Relaxed structures from a DFT study of the aqueous cleavage of the Ge-O bond of Ge(OH)3-OSi(OH)3 (a cluster model of SiGe's oxide) by H3PO4; 3 further explicit waters

They can include metastable forms and fragments. Learned potentials proposed many of the starting structures.

The reactants' complex (1 Ge, 15 H, 14 O, 1 P and 1 Si atoms, singlet), relaxed in B3LYP-D4 in a continuum of water:
32
pbc="F F F"
O -2.568 2.732 2.12
Si -1.57 1.746 1.294
O 0.028 2.064 1.557
O -1.827 1.917 -0.304
O -1.908 0.246 1.845
Ge -1.3 -1.388 1.527
O -1.536 -1.868 -0.154
O 0.458 -1.424 1.833
O -2.244 -2.408 2.61
O 1.71 1.67 -0.431
P 1.393 0.309 -1.148
O 1.944 -0.873 -0.268
O 2.313 0.366 -2.392
O -0.076 0.144 -1.425
O -0.828 -1.114 -3.781
O 1.195 0.601 3.502
O 1.823 -1.25 -4.273
H -2.533 3.686 1.957
H 0.464 1.629 2.336
H -1.253 1.35 -0.875
H -1.027 -1.257 -0.739
H 0.744 -0.772 2.525
H -1.997 -3.346 2.551
H 1.099 1.882 0.34
H 1.382 -1.109 0.537
H 2.143 -0.33 -3.149
H -0.66 -0.613 -2.95
H -1.303 -0.498 -4.359
H 0.809 0.631 4.393
H 2.149 0.726 3.628
H 2.143 -2.15 -4.097
H 0.831 -1.299 -4.211

The products' complex (1 Ge, 15 H, 14 O, 1 P and 1 Si atoms, singlet), relaxed in B3LYP-D4 in a continuum of water:
32
pbc="F F F"
O -1.882 -1.554 0.538
Si -1.512 -2.421 -0.815
O 0.016 -2.984 -0.689
O -2.524 -3.699 -0.94
O -1.749 -1.533 -2.158
Ge -0.643 1.919 -0.211
O -2.213 1.174 0.143
O -0.221 2.188 -1.883
O -0.391 3.474 0.598
O 1.846 -0.952 -0.674
P 1.789 0.002 0.473
O 1.985 -0.683 1.865
O 2.894 1.093 0.346
O 0.398 0.715 0.602
O -0.128 -1.92 2.641
O 2.356 3.391 1.355
O 0.485 -0.187 -2.897
H -2.097 -0.6 0.422
H 0.738 -2.31 -0.644
H -2.764 -4.187 -0.138
H -2.949 1.524 -0.389
H 0.029 1.342 -2.35
H -0.933 3.576 1.399
H -0.969 -1.045 -2.526
H 1.159 -1.192 2.208
H 2.702 1.995 0.799
H -0.503 -1.532 3.448
H -0.805 -1.768 1.936
H 1.402 3.537 1.17
H 2.438 3.424 2.321
H 0.929 -0.301 -3.751
H 1.119 -0.487 -2.199

An intermediate (1 Ge, 15 H, 14 O, 1 P and 1 Si atoms, singlet), relaxed in B3LYP-D4 in a continuum of water:
32
pbc="F F F"
O -2.803 1.866 -2.468
Si -1.91 1.149 -1.29
O -1.76 2.124 0
O -2.836 -0.123 -0.801
O -0.484 0.721 -1.94
Ge 1.025 -0.097 -1.435
O 1.05 -1.897 -1.604
O 2.162 0.883 -0.428
O 2 0.203 -2.952
O -0.702 -1.7 2.408
P 0.341 -0.711 1.812
O 1.741 -1.312 2.108
O 0.231 0.602 2.653
O 0.078 -0.454 0.351
O 2.826 -2.793 0.34
O 0.714 2.581 1.063
O -3.092 -1.155 1.718
H -2.398 2.581 -2.98
H -0.868 2.332 0.368
H -3.199 -0.719 -1.474
H 0.348 -2.284 -1.055
H 2.88 1.222 -0.987
H 1.678 -0.33 -3.695
H 1.369 2.124 0.473
H 2.178 -1.923 1.396
H -3.025 -0.752 0.817
H 3.747 -2.527 0.185
H 2.338 -2.543 -0.48
H 1.092 3.435 1.321
H 0.448 1.448 2.134
H -3.482 -0.468 2.281
H -1.685 -1.484 2.163

An intermediate (1 Ge, 15 H, 14 O, 1 P and 1 Si atoms, singlet), relaxed in B3LYP-D4 in a continuum of water:
32
pbc="F F F"
O 2.059 0.163 0.712
Si 0.972 0.826 1.75
O 1.73 1.961 2.653
O 0.411 -0.249 2.831
O -0.22 1.544 0.903
Ge -0.917 1.518 -0.728
O 0.293 3.115 -1.16
O -0.077 0.668 -2.044
O -2.249 2.662 -1.009
O -2.131 0.089 -0.285
P -2.217 -1.396 -0.669
O -1.097 -1.851 -1.553
O -3.644 -1.512 -1.354
O -2.367 -2.263 0.631
O 1.33 -2.197 -0.37
O 2.741 2.206 -1.068
O -0.104 -2.725 1.842
H 3.383 2.775 -0.615
H 1.856 2.842 2.272
H 0.212 -1.174 2.542
H 0.114 3.517 -2.027
H -0.346 -0.278 -2.066
H -3.103 2.207 -0.931
H 1.836 -0.694 0.26
H 0.504 -2.113 -0.909
H -3.88 -2.407 -1.656
H 1.949 -2.734 -0.887
H 0.015 -3.539 2.356
H 2.63 1.421 -0.482
H 1.271 2.845 -1.159
H -1.508 -2.48 1.122
H 0.549 -2.749 1.097

An intermediate (1 Ge, 15 H, 14 O, 1 P and 1 Si atoms, singlet), relaxed in B3LYP-D4 in a continuum of water:
32
pbc="F F F"
O -1.749 -1.611 1.404
Si -1.525 -2.072 -0.147
O -0.187 -2.97 -0.329
O -2.831 -2.932 -0.597
O -1.364 -0.669 -1.039
Ge -0.976 1.298 -0.281
O -1.043 1.673 -2.019
O -0.541 2.945 0.393
O -2.433 0.937 0.696
O 1.848 -1.22 -0.768
P 1.881 -0.068 0.184
O 2.415 -0.464 1.605
O 2.816 1.061 -0.341
O 0.478 0.544 0.48
O 0.604 -1.711 2.979
O 2.123 3.408 0.361
O 0.266 -1.049 -2.993
H -2.129 -0.708 1.496
H 0.656 -2.463 -0.448
H -2.836 -3.382 -1.456
H -0.787 2.599 -2.166
H -1.118 3.652 0.065
H -2.599 1.661 1.323
H 0.398 -0.251 -3.527
H 1.739 -0.991 2.162
H 2.586 2.019 -0.022
H 0.8 -2.652 3.11
H -0.236 -1.692 2.467
H 2.407 3.637 1.26
H 1.133 3.32 0.407
H -0.817 -0.778 -1.9
H 1.021 -1.069 -2.358
